Relaxed structures from a DFT study of one Ne atom in hydrogenated amorphous silicon carbide (SiC:H) with 42% H (modelled as Si40C44H60)

They can include metastable forms, forms that only their symmetry keeps from distorting, and reference structures, such as a clean host or a free molecule. Many lattices were held, and may come from another functional. Learned potentials proposed many of the starting structures, and made any amorphous part.

A cell of the film with one added Ne (44 C, 60 H, 1 Ne and 40 Si atoms), relaxed in r2SCAN+rVV10:
145
Lattice="11.2553 -0.079 0.1815 -0.0796 11.4437 -0.0946 0.1815 -0.0948 11.2771" pbc="T T T"
Si 0.419 6.771 0.04
C 0.806 2.985 0.065
H 6.109 7.755 0.113
C 6.638 2.817 0.393
C 2.023 5.886 0.354
C 1.707 0.082 0.619
H 9.602 5.561 0.586
H 1.807 8.84 0.689
H 3.273 3.558 0.893
Si 7.913 1.577 1.018
Si 1.93 4.173 1
H 2.706 6.464 0.984
H 4.358 10.019 1.017
C 9.387 2.801 1.101
H 4.474 1.671 1.228
H 6.414 3.503 1.224
Si 8.873 7.985 1.174
Si 11.031 11.245 1.214
H 7.628 5.801 1.378
Ne 5.024 5.898 1.545
Si 11.024 2.035 1.579
C 10.737 7.651 1.554
C 8.059 9.675 1.633
H 9.005 3.661 1.668
H 0.01 8.626 1.704
H 6.997 9.414 1.766
C 7.908 6.623 2.049
C 4.209 1.393 2.25
Si 2.391 0.726 2.272
H 10.725 6.98 2.426
H 6.985 7.013 2.482
H 5.422 10.348 2.542
C 7.42 0.946 2.786
C 0.89 1.85 2.839
H 4.003 4.152 2.802
C 1.496 4.626 2.795
H 0.447 4.976 2.774
H 8.493 6.199 2.875
C 10.455 10.794 2.997
Si 8.515 10.881 3.045
Si 5.563 0.325 3.06
H 2.101 5.497 3.069
Si 4.304 2.861 3.446
H 8.572 3.407 3.548
H 9.686 8.146 3.832
H 2.135 10.061 3.794
C 2.038 11.152 3.776
Si 1.456 3.169 3.934
Si 0.387 0.501 4.018
Si 7.559 2.407 3.965
Si 10.169 9.452 4.347
C 5.879 3.108 4.369
H 6.077 5.879 4.359
H 6.993 8.197 4.645
C 3.007 2.443 4.723
C 5.046 0.312 4.89
C 8.655 10.393 4.883
Si 3.17 0.567 5.139
H 9.81 4.686 5.124
H 3.306 5.418 5.143
H 5.231 10.77 5.182
Si 5.744 4.75 5.267
H 0.891 8.566 5.376
Si 5.875 1.783 5.736
C 7.823 1.85 5.739
Si 7.632 9.068 5.673
Si 0.109 3.08 5.763
H 10.236 6.635 5.809
C 11.216 8.999 5.843
C 10.983 1.071 5.941
C 3.96 4.966 5.902
Si 9.12 0.483 6.11
C 9.902 4.155 6.078
H 0.242 9.979 6.217
Si 3.253 3.277 6.347
H 4.432 8.307 6.551
Si 8.29 3.445 6.658
H 4.018 5.689 6.72
H 6.25 10.954 6.66
C 6.829 4.74 6.808
H 10.173 4.913 6.822
Si 10.224 7.696 6.847
C 6.582 9.945 6.848
H 2.524 8.979 6.926
C 2.587 0.25 6.958
C 1.486 3.071 7.115
C 8.424 8.094 7.146
C 4.8 2.357 7.187
Si 1.044 1.216 7.289
H 2.807 7.128 7.506
Si 5.261 8.988 7.578
Si 7.318 6.487 7.74
C 8.79 0.036 7.907
H 0.194 6.09 7.859
Si 2.649 10.087 7.889
H 8.669 2.932 7.999
H 1.265 3.609 8.047
Si 3.993 0.866 8.076
Si 5.796 3.688 8.105
Si 7.893 9.84 8.13
H 7.942 0.681 8.202
H 2.381 5.725 8.422
C 10.987 6.948 8.411
H 10.497 9.773 8.446
C 4.415 10.48 8.418
C 2.736 6.763 8.538
H 9.604 0.33 8.557
C 5.94 7.519 8.642
H 8.414 4.474 8.74
H 6.772 2.911 8.907
C 0.514 0.848 9.078
C 8.217 5.495 9.062
H 3.04 2.665 9.195
Si 4.476 6.533 9.306
Si 1.214 7.688 9.26
C 4.828 4.696 9.358
C 1.612 9.548 9.386
H 10.858 1.347 9.452
H 3.854 4.223 9.514
Si 11.278 10.443 9.518
C 3.324 1.697 9.633
H 10.172 3.063 9.595
Si 9.695 6.343 9.701
C 7.187 9.943 9.937
H 7.583 5.412 9.959
Si 5.378 10.585 10.024
H 9.302 8.6 10.095
Si 7.026 8.107 10.182
H 4.131 1.935 10.33
H 5.359 4.522 10.306
H 5.594 0.563 10.494
Si 1.724 1.363 10.511
H 2.656 5.754 10.642
C 8.829 7.734 10.555
H 4.368 6.923 10.721
H 7.305 3.308 10.883
Si 10.601 3.514 10.947
C 10.512 5.348 11.047
H 4.494 8.616 11.145
Si 2.456 9.852 11.085
C 10.286 10.345 11.084
C 4.31 9.692 11.247
H 5.88 2.351 11.27
H 10.438 9.283 11.298
Si 8.398 10.65 11.304

A cell of the film with one added Ne (44 C, 60 H, 1 Ne and 40 Si atoms), relaxed in r2SCAN+rVV10:
145
Lattice="11.2553 -0.079 0.1815 -0.0796 11.4437 -0.0946 0.1815 -0.0948 11.2771" pbc="T T T"
C 0.787 2.989 0.049
Si 0.389 6.772 0.04
H 6.098 7.784 0.086
C 6.621 2.813 0.362
C 2.001 5.895 0.357
H 9.565 5.556 0.545
C 1.69 0.088 0.605
H 1.766 8.851 0.687
H 3.252 3.562 0.878
Si 7.894 1.577 0.997
Si 1.909 4.176 0.988
H 2.687 6.464 0.994
H 4.344 9.96 1.001
C 9.367 2.801 1.079
H 7.215 6.063 1.074
Si 8.826 7.977 1.123
H 4.449 1.681 1.207
H 6.398 3.507 1.188
Si 11.013 11.248 1.2
C 10.678 7.632 1.548
Si 11.004 2.039 1.563
H 8.979 3.661 1.641
C 8.025 9.667 1.614
C 7.801 6.569 1.85
H 6.962 9.416 1.751
H 11.195 8.527 1.902
C 4.187 1.407 2.231
Si 2.371 0.734 2.256
H 8.431 5.815 2.333
H 10.645 6.949 2.412
H 5.394 10.36 2.509
H 7.094 6.929 2.603
C 7.399 0.95 2.764
C 0.867 1.853 2.825
H 4.01 4.177 2.775
C 1.474 4.624 2.786
H 0.423 4.968 2.762
Si 5.541 0.334 3.035
C 10.434 10.795 2.979
Si 8.492 10.881 3.024
H 2.072 5.498 3.061
Si 4.287 2.875 3.425
H 8.556 3.41 3.527
H 9.673 8.153 3.818
H 2.118 10.063 3.769
C 2.02 11.154 3.756
Si 7.538 2.412 3.945
Si 1.435 3.169 3.925
Si 0.367 0.501 4.001
H 5.964 5.888 4.344
Si 10.147 9.46 4.334
C 5.858 3.112 4.354
Ne 8.368 6.151 4.582
H 6.928 8.247 4.619
C 2.991 2.445 4.705
C 5.03 0.311 4.867
C 8.632 10.401 4.862
Si 3.154 0.566 5.119
H 9.844 4.659 5.128
H 3.266 5.416 5.16
H 5.219 10.769 5.154
Si 5.699 4.748 5.259
H 0.879 8.603 5.369
Si 5.858 1.781 5.716
C 7.807 1.853 5.717
Si 7.602 9.083 5.652
Si 0.1 3.067 5.762
H 10.312 6.636 5.822
C 11.198 9.026 5.833
C 10.968 1.063 5.926
C 3.923 4.955 5.912
Si 9.102 0.487 6.088
C 9.901 4.141 6.088
H 0.211 10.012 6.202
Si 3.231 3.263 6.339
H 4.413 8.311 6.532
Si 8.271 3.446 6.641
H 3.989 5.669 6.737
H 6.224 10.962 6.655
C 6.805 4.741 6.786
H 10.17 4.901 6.829
Si 10.224 7.71 6.835
C 6.561 9.953 6.837
C 2.571 0.242 6.941
H 2.5 8.968 6.923
C 1.473 3.054 7.109
C 8.408 8.091 7.109
C 4.785 2.347 7.171
Si 1.027 1.203 7.277
H 2.8 7.132 7.524
Si 5.241 8.989 7.563
Si 7.298 6.488 7.717
H 0.189 6.109 7.837
C 8.775 0.042 7.884
Si 2.628 10.082 7.879
H 8.634 2.929 7.984
H 1.252 3.594 8.039
Si 3.975 0.859 8.062
Si 5.778 3.683 8.084
Si 7.876 9.849 8.109
H 7.928 0.686 8.184
H 2.367 5.731 8.437
C 10.981 6.962 8.4
H 10.475 9.772 8.438
C 4.393 10.475 8.409
H 9.592 0.332 8.533
C 2.725 6.768 8.556
C 5.922 7.518 8.624
H 8.403 4.477 8.713
H 6.757 2.91 8.886
C 8.207 5.498 9.033
C 0.495 0.844 9.066
H 3.019 2.662 9.174
C 4.807 4.684 9.336
Si 4.47 6.524 9.308
Si 1.197 7.693 9.264
H 10.841 1.348 9.434
C 1.591 9.551 9.38
H 3.825 4.223 9.473
Si 11.256 10.442 9.511
C 3.305 1.697 9.615
H 10.154 3.057 9.575
Si 9.684 6.349 9.673
H 7.575 5.416 9.932
C 7.168 9.955 9.913
H 9.293 8.614 10.039
Si 5.352 10.578 10.015
Si 7.012 8.119 10.149
H 4.113 1.939 10.31
H 5.322 4.493 10.29
H 5.553 0.55 10.507
Si 1.706 1.365 10.497
C 8.819 7.752 10.504
H 2.635 5.773 10.646
H 4.396 6.879 10.737
H 7.29 3.296 10.848
Si 10.582 3.514 10.925
C 10.49 5.348 11.021
H 4.45 8.59 11.095
Si 2.432 9.853 11.078
C 10.265 10.344 11.076
H 5.864 2.343 11.241
C 4.284 9.666 11.227
H 10.415 9.282 11.293
Si 8.375 10.65 11.288

A cell of the film with one added Ne (44 C, 60 H, 1 Ne and 40 Si atoms), relaxed in r2SCAN+rVV10:
145
Lattice="11.3069 0.6532 0.2007 0.643 11.8084 0.0345 0.1989 0.0314 11.1319" pbc="T T T"
Si 8.937 5.261 0.349
C 3.977 2.861 0.403
H 11.129 6.176 0.538
H 3.05 10.394 0.474
H 3.577 1.867 0.611
C 10.324 12.184 0.553
H 1.624 6.111 0.691
Si 9.087 2.151 0.803
C 7.164 2.276 0.775
Si 5.686 5.442 0.943
H 5.399 6.909 0.938
Si 1.455 8.526 0.883
C 10.853 9.277 1.059
Si 6.559 0.583 1.237
C 10.326 6.095 1.281
Ne 0.913 1.817 1.522
H 1.542 4.426 1.473
C 7.439 5.13 1.619
H 5.539 10.266 1.658
H 5.213 0.713 1.813
Si 3.961 4.055 1.827
C 8.184 8.249 1.855
Si 10.071 7.828 2.04
Si 10.071 10.942 2.005
H 10.707 5.446 2.076
H 3.06 1.026 2.179
Si 7.494 3.353 2.294
C 2.215 4.544 2.324
C 9.287 2.825 2.533
C 8.224 11.421 2.538
H 10.067 3.581 2.625
C 2.149 8.527 2.611
H 2.143 5.558 2.718
Si 7.555 6.651 2.682
C 5.621 9.978 2.716
H 2.807 7.669 2.803
H 5.027 9.066 2.791
H 2.741 9.435 2.775
Si 7.496 9.736 3.01
H 1.875 3.855 3.105
C 3.447 1.086 3.197
H 9.394 2.099 3.34
H 0.451 6.222 3.273
Si 4.614 2.601 3.456
H 5.327 5.874 3.486
C 6.524 2.495 3.598
H 5.399 7.621 3.638
H 8.671 6.434 3.652
C 5.994 6.714 3.725
H 2.574 1.29 3.843
C 11.004 7.619 3.777
Si 0.729 8.553 3.804
C 10.906 10.688 3.76
Si 4.843 11.288 3.853
H 11.517 11.578 4.005
Si 7.089 0.747 4.066
H 8.056 4.897 4.559
H 3.794 10.566 4.64
H 3.291 5.606 4.821
C 8.04 9.65 4.911
H 0.928 4.248 4.972
C 6.144 11.927 4.996
H 9.286 1.321 5.171
C 4.497 3.194 5.217
H 1.306 8.691 5.171
Si 9.643 10.69 5.218
Si 6.394 3.352 5.254
C 8.458 0.627 5.358
C 7.462 4.85 5.488
Si 6.593 6.499 5.469
Si 10.396 7.178 5.606
H 1.464 2.749 5.69
C 1.468 3.838 5.836
Si 3.251 4.444 5.761
Si 8.281 8.03 5.84
Si 6.716 10.511 6.045
Si 4.879 1.523 6.073
H 9.469 3.339 6.126
H 2.603 0.736 6.302
H 11.475 7.897 6.33
H 5.631 9.509 6.296
H 5.475 6.577 6.444
C 6.532 2.144 6.642
Si 8.806 4.522 6.751
C 3.382 0.983 7.037
H 10.927 9.508 7.01
C 10.212 10.333 6.998
H 0.771 11.726 7.016
Si 7.774 0.854 7.108
H 3.616 5.018 7.078
C 10.164 5.812 7.066
H 11.096 2.517 7.286
Si 0.414 4.171 7.374
H 2.646 7.991 7.47
H 2.982 1.774 7.681
C 8.349 8.145 7.713
C 7.425 11.151 7.694
H 4.172 11.896 7.674
H 5.451 4.277 7.832
Si 11.049 11.658 8.014
Si 6.412 3.173 8.076
Si 8.743 9.859 8.135
C 11.096 3.158 8.171
H 7.375 7.916 8.157
H 11.496 8.424 8.237
H 6.528 6.262 8.325
C 8.058 4.006 8.385
H 3.18 10.6 8.482
H 0.545 2.067 8.64
Si 9.654 7.01 8.552
C 2.755 7.901 8.563
C 9.005 1.002 8.686
H 2.466 4.285 8.745
C 1.504 4.812 8.825
H 3.814 7.669 8.754
H 4.604 2.159 9.045
Si 9.451 2.916 9.058
C 11.211 7.891 9.158
Si 2.365 9.634 9.245
Si 6.486 11.922 9.23
C 5.668 1.974 9.259
Si 7.295 5.473 9.313
Si 1.616 6.618 9.341
C 11.87 10.781 9.423
H 5.146 11.288 9.351
H 1.006 4.372 9.709
H 5.019 4.902 9.885
C 9.134 9.775 9.975
C 8.623 6.535 10.133
H 0.874 0.76 10.24
Si 10.862 9.366 10.235
Si 9.188 11.643 10.316
C 5.979 4.736 10.398
H 3.608 3.291 10.679
H 6.716 8.545 10.696
Si 0.918 11.257 10.653
Si 5.928 2.883 10.834
C 9.802 3.57 10.813
C 7.376 11.573 10.804
H 10.898 3.677 10.884
Si 8.169 8.332 10.966
H 7.189 10.518 11.007
C 2.125 6.933 11.14
C 2.34 10.063 11.114
H 3.231 6.923 11.151

A cell of the film with one added Ne (44 C, 60 H, 1 Ne and 40 Si atoms), relaxed in r2SCAN+rVV10:
145
Lattice="11.3069 0.6532 0.2007 0.643 11.8084 0.0345 0.1989 0.0314 11.1319" pbc="T T T"
Si 8.937 5.262 0.349
C 3.991 2.853 0.403
H 11.124 6.181 0.538
H 3.046 10.39 0.493
H 3.594 1.859 0.615
C 10.319 12.182 0.555
H 1.621 6.107 0.706
Si 9.091 2.15 0.802
C 7.17 2.275 0.776
Si 5.682 5.444 0.942
H 5.402 6.912 0.938
Si 1.45 8.523 0.894
C 10.849 9.279 1.062
Si 6.556 0.584 1.236
C 10.323 6.098 1.283
H 1.54 4.356 1.409
C 7.438 5.129 1.616
H 5.529 10.257 1.661
H 5.209 0.717 1.812
Si 3.956 4.053 1.821
C 8.18 8.251 1.856
Si 10.066 7.831 2.042
Si 10.063 10.944 2.005
H 10.708 5.451 2.077
H 3.005 1.06 2.2
Si 7.502 3.355 2.292
C 2.182 4.478 2.284
C 9.3 2.823 2.53
C 8.217 11.421 2.538
H 10.087 3.572 2.62
C 2.142 8.515 2.623
H 2.058 5.477 2.701
Si 7.56 6.647 2.68
C 5.613 9.98 2.722
H 2.779 7.641 2.814
H 5.017 9.069 2.808
H 2.754 9.41 2.789
H 1.847 3.754 3.036
Si 7.49 9.737 3.012
C 3.436 1.103 3.204
H 9.399 2.098 3.34
H 0.45 6.232 3.274
Si 4.616 2.61 3.454
H 5.332 5.874 3.487
C 6.529 2.498 3.594
H 8.68 6.429 3.644
H 5.419 7.621 3.632
C 6.004 6.71 3.726
C 10.997 7.624 3.779
Si 0.714 8.562 3.807
C 10.897 10.696 3.755
Si 4.836 11.301 3.848
H 2.59 1.304 3.885
H 11.51 11.584 4
Si 7.088 0.75 4.064
H 8.077 4.887 4.554
H 3.78 10.596 4.636
H 3.271 5.571 4.748
C 8.038 9.653 4.913
H 0.922 4.225 4.967
C 6.141 11.933 4.993
H 9.285 1.323 5.168
C 4.503 3.199 5.217
H 1.262 8.716 5.18
Si 9.642 10.694 5.219
Si 6.401 3.354 5.251
C 8.457 0.63 5.357
Ne 3.701 8.102 5.355
C 7.48 4.845 5.48
Si 6.61 6.491 5.467
Si 10.399 7.18 5.609
H 1.472 2.74 5.703
Si 3.247 4.449 5.734
C 1.47 3.831 5.834
Si 8.286 8.034 5.842
Si 6.716 10.517 6.045
Si 4.881 1.529 6.072
H 9.483 3.336 6.136
H 2.604 0.745 6.303
H 11.483 7.895 6.331
H 5.636 9.519 6.31
H 5.502 6.549 6.452
C 6.536 2.148 6.64
Si 8.815 4.522 6.753
C 3.385 0.986 7.037
H 3.611 5.075 7.028
H 10.928 9.511 7.012
C 10.214 10.338 7
H 0.773 11.73 7.016
Si 7.777 0.859 7.109
C 10.171 5.815 7.069
H 11.107 2.517 7.296
Si 0.421 4.173 7.375
H 2.62 7.999 7.491
H 2.987 1.773 7.687
C 8.351 8.148 7.714
C 7.428 11.157 7.693
H 4.176 11.895 7.668
H 5.45 4.281 7.827
Si 11.052 11.664 8.017
Si 6.414 3.178 8.073
Si 8.745 9.863 8.135
C 11.102 3.161 8.178
H 7.377 7.919 8.158
H 11.503 8.425 8.241
H 6.529 6.267 8.328
C 8.06 4.01 8.384
H 3.193 10.601 8.505
Si 9.657 7.014 8.555
C 2.75 7.907 8.58
C 9.007 1.006 8.687
H 0.549 2.075 8.652
H 2.488 4.306 8.725
C 1.518 4.817 8.821
H 3.812 7.674 8.751
H 4.61 2.164 9.047
Si 9.453 2.92 9.059
C 11.214 7.896 9.163
Si 6.488 11.926 9.227
C 5.674 1.978 9.257
Si 7.297 5.477 9.313
Si 2.368 9.638 9.262
H 5.147 11.295 9.347
Si 1.615 6.62 9.353
C 11.875 10.794 9.43
H 1.037 4.359 9.705
H 5.022 4.899 9.883
C 9.135 9.779 9.975
C 8.625 6.537 10.134
Si 10.863 9.373 10.238
H 0.886 0.774 10.302
Si 9.187 11.646 10.316
C 5.981 4.737 10.398
H 3.617 3.279 10.68
H 6.717 8.547 10.693
Si 0.92 11.261 10.672
Si 5.936 2.883 10.832
C 9.804 3.572 10.815
C 7.374 11.575 10.803
H 10.9 3.679 10.888
Si 8.169 8.335 10.967
H 7.187 10.52 11.004
C 2.337 10.061 11.131
C 2.121 6.929 11.154
H 3.226 6.92 11.165

A cell of the film with one added Ne (44 C, 60 H, 1 Ne and 40 Si atoms), relaxed in r2SCAN+rVV10:
145
Lattice="11.3069 0.6532 0.2007 0.643 11.8084 0.0345 0.1989 0.0314 11.1319" pbc="T T T"
C 3.988 2.851 0.403
Si 8.933 5.263 0.351
H 11.122 6.179 0.537
H 3.046 10.391 0.487
H 3.591 1.856 0.612
C 10.321 12.182 0.555
H 1.624 6.103 0.695
Si 9.087 2.152 0.804
C 7.167 2.277 0.777
Si 5.677 5.445 0.941
H 5.392 6.912 0.935
Si 1.454 8.52 0.889
C 10.852 9.277 1.062
Si 6.56 0.584 1.238
C 10.322 6.097 1.283
H 1.54 4.355 1.41
C 7.432 5.135 1.618
H 5.54 10.267 1.657
H 5.215 0.716 1.816
Si 3.954 4.049 1.823
C 8.182 8.253 1.856
Si 10.067 7.829 2.042
Si 10.07 10.942 2.008
H 10.707 5.449 2.076
Ne 0.647 0.874 2.205
H 3.043 1.053 2.196
Si 7.497 3.36 2.293
C 2.181 4.473 2.286
C 9.29 2.831 2.531
C 8.224 11.423 2.541
H 10.081 3.578 2.616
C 2.148 8.511 2.616
H 2.057 5.472 2.705
Si 7.551 6.654 2.682
C 5.622 9.981 2.716
H 2.787 7.639 2.808
H 5.027 9.07 2.794
H 2.757 9.408 2.783
H 1.845 3.748 3.036
Si 7.495 9.738 3.012
C 3.455 1.099 3.206
H 9.392 2.108 3.342
H 0.446 6.221 3.277
Si 4.622 2.61 3.458
H 5.325 5.877 3.488
C 6.531 2.5 3.599
H 8.668 6.436 3.65
H 5.396 7.624 3.642
C 5.992 6.718 3.727
C 11 7.619 3.78
Si 0.726 8.551 3.808
C 10.905 10.686 3.763
H 2.6 1.302 3.875
Si 4.846 11.294 3.85
H 11.515 11.573 4.014
Si 7.091 0.75 4.067
H 8.059 4.903 4.561
H 3.792 10.574 4.634
H 3.278 5.593 4.78
C 8.039 9.652 4.914
H 0.924 4.231 4.965
C 6.146 11.931 4.997
H 9.289 1.321 5.171
C 4.502 3.201 5.219
H 1.303 8.692 5.175
Si 9.643 10.69 5.221
Si 6.399 3.357 5.255
C 8.46 0.628 5.359
C 7.465 4.855 5.489
Si 6.593 6.502 5.471
Si 10.394 7.179 5.609
H 1.472 2.744 5.698
Si 3.248 4.45 5.745
C 1.469 3.834 5.832
Si 8.28 8.032 5.842
Si 6.715 10.514 6.046
Si 4.881 1.528 6.073
H 9.471 3.341 6.129
H 2.605 0.742 6.302
H 11.473 7.9 6.332
H 5.629 9.515 6.298
H 5.475 6.578 6.446
C 6.536 2.147 6.641
Si 8.808 4.526 6.753
C 3.385 0.985 7.037
H 3.611 5.054 7.049
H 10.929 9.511 7.014
C 10.214 10.336 7.001
H 0.771 11.731 7.015
Si 7.776 0.857 7.109
C 10.167 5.815 7.068
H 11.099 2.518 7.291
Si 0.417 4.173 7.372
H 2.649 7.997 7.478
H 2.986 1.772 7.686
C 8.35 8.147 7.715
C 7.427 11.154 7.694
H 4.177 11.894 7.668
H 5.45 4.279 7.829
Si 11.051 11.663 8.016
Si 6.414 3.176 8.075
Si 8.745 9.862 8.136
C 11.099 3.161 8.174
H 7.376 7.919 8.16
H 11.499 8.426 8.239
H 6.527 6.265 8.326
C 8.059 4.01 8.386
H 3.19 10.604 8.501
H 0.547 2.072 8.645
Si 9.656 7.013 8.555
C 2.757 7.906 8.571
C 9.006 1.005 8.688
H 2.48 4.299 8.728
C 1.513 4.816 8.818
H 3.816 7.673 8.762
H 4.609 2.161 9.047
Si 9.452 2.92 9.059
C 11.214 7.895 9.161
Si 6.488 11.924 9.23
C 5.673 1.976 9.258
Si 7.295 5.476 9.314
Si 1.617 6.62 9.344
Si 2.369 9.637 9.255
H 5.147 11.293 9.349
C 11.874 10.791 9.426
H 1.026 4.365 9.704
H 5.019 4.898 9.882
C 9.136 9.778 9.976
C 8.623 6.538 10.135
Si 10.863 9.371 10.238
H 0.885 0.772 10.293
Si 9.188 11.645 10.318
C 5.978 4.737 10.398
H 3.615 3.279 10.681
H 6.717 8.548 10.695
Si 0.919 11.259 10.666
Si 5.934 2.882 10.833
C 9.802 3.573 10.816
C 7.375 11.575 10.805
H 10.898 3.68 10.89
Si 8.169 8.335 10.967
H 7.188 10.52 11.007
C 2.124 6.928 11.145
C 2.337 10.06 11.125
H 3.229 6.92 11.157

A cell of the film with one added Ne (44 C, 60 H, 1 Ne and 40 Si atoms), relaxed in r2SCAN+rVV10:
145
Lattice="11.3069 0.6532 0.2007 0.643 11.8084 0.0345 0.1989 0.0314 11.1319" pbc="T T T"
Si 8.934 5.263 0.347
C 3.988 2.854 0.402
H 11.126 6.176 0.539
H 3.048 10.389 0.485
H 3.592 1.859 0.616
C 10.321 12.182 0.553
H 1.623 6.106 0.693
Si 9.089 2.151 0.8
C 7.168 2.277 0.773
Si 5.68 5.446 0.938
H 5.399 6.914 0.932
Si 1.452 8.522 0.887
C 10.85 9.277 1.058
Si 6.558 0.586 1.234
C 10.322 6.096 1.281
H 1.538 4.366 1.419
C 7.434 5.134 1.614
H 5.537 10.266 1.65
H 5.211 0.719 1.811
Si 3.956 4.055 1.818
C 8.181 8.253 1.853
Si 10.067 7.829 2.039
Si 10.066 10.94 2.004
H 10.701 5.447 2.077
H 2.987 1.071 2.211
Si 7.499 3.358 2.288
C 2.187 4.486 2.29
C 9.295 2.822 2.528
C 8.22 11.423 2.536
H 10.088 3.565 2.626
C 2.145 8.513 2.614
H 2.068 5.486 2.707
Si 7.552 6.654 2.679
C 5.617 9.984 2.71
H 2.79 7.644 2.804
H 5.02 9.072 2.79
H 2.749 9.413 2.783
H 1.854 3.764 3.044
Si 7.491 9.739 3.008
C 3.44 1.107 3.206
H 9.38 2.094 3.334
H 0.444 6.215 3.274
Si 4.619 2.615 3.452
H 5.325 5.878 3.485
C 6.53 2.501 3.593
H 8.668 6.437 3.647
H 5.397 7.624 3.638
C 5.992 6.717 3.723
C 10.999 7.614 3.777
Si 0.723 8.547 3.804
C 10.898 10.679 3.757
Si 4.837 11.299 3.841
H 2.613 1.312 3.905
H 11.514 11.562 3.999
Si 7.085 0.75 4.062
Ne 0.287 1.195 4.433
H 8.063 4.903 4.557
H 3.784 10.577 4.624
H 3.28 5.609 4.783
C 8.034 9.654 4.91
H 0.934 4.168 4.968
C 6.137 11.935 4.989
H 9.273 1.33 5.168
C 4.503 3.21 5.214
Si 6.4 3.359 5.25
H 1.299 8.692 5.171
Si 9.64 10.693 5.216
C 8.453 0.628 5.355
C 7.469 4.856 5.485
Si 6.595 6.502 5.466
Si 10.393 7.18 5.606
Si 3.257 4.467 5.749
H 1.536 2.742 5.775
Si 8.279 8.035 5.838
C 1.489 3.834 5.855
Si 6.709 10.517 6.04
Si 4.877 1.534 6.067
H 9.473 3.342 6.126
H 2.602 0.737 6.301
H 11.469 7.904 6.329
H 5.623 9.518 6.292
H 5.478 6.577 6.442
C 6.533 2.149 6.637
Si 8.81 4.527 6.75
C 3.383 0.985 7.032
H 10.926 9.514 7.01
C 10.212 10.339 6.997
H 0.77 11.734 7.014
Si 7.772 0.857 7.105
H 3.63 5.068 7.052
C 10.169 5.816 7.066
H 11.098 2.526 7.285
Si 0.42 4.179 7.378
H 2.649 7.998 7.477
H 2.982 1.768 7.685
C 8.35 8.149 7.711
C 7.422 11.155 7.69
H 4.183 11.894 7.662
H 5.451 4.281 7.827
Si 11.05 11.666 8.014
Si 6.413 3.178 8.071
Si 8.743 9.864 8.132
C 11.098 3.164 8.173
H 7.376 7.919 8.156
H 11.5 8.428 8.235
H 6.527 6.267 8.323
C 8.059 4.011 8.382
H 3.189 10.607 8.498
H 0.546 2.071 8.641
Si 9.656 7.016 8.551
C 2.757 7.909 8.569
C 9.003 1.007 8.684
H 2.48 4.302 8.732
C 1.513 4.818 8.825
H 3.816 7.676 8.761
H 4.608 2.164 9.044
Si 9.451 2.921 9.056
C 11.214 7.898 9.157
Si 6.485 11.926 9.226
C 5.672 1.979 9.254
Si 7.296 5.478 9.31
Si 1.617 6.624 9.344
Si 2.368 9.64 9.253
H 5.144 11.297 9.348
C 11.873 10.795 9.426
H 1.029 4.37 9.712
H 5.02 4.9 9.88
C 9.134 9.779 9.972
C 8.623 6.539 10.131
Si 10.863 9.374 10.234
H 0.885 0.775 10.297
Si 9.187 11.646 10.314
C 5.98 4.739 10.395
H 3.613 3.278 10.678
H 6.716 8.548 10.691
Si 0.92 11.262 10.668
Si 5.933 2.884 10.83
C 9.802 3.573 10.812
C 7.374 11.576 10.801
H 10.898 3.681 10.885
Si 8.169 8.336 10.964
H 7.187 10.522 11.003
C 2.123 6.931 11.144
C 2.338 10.06 11.123
H 3.229 6.923 11.156
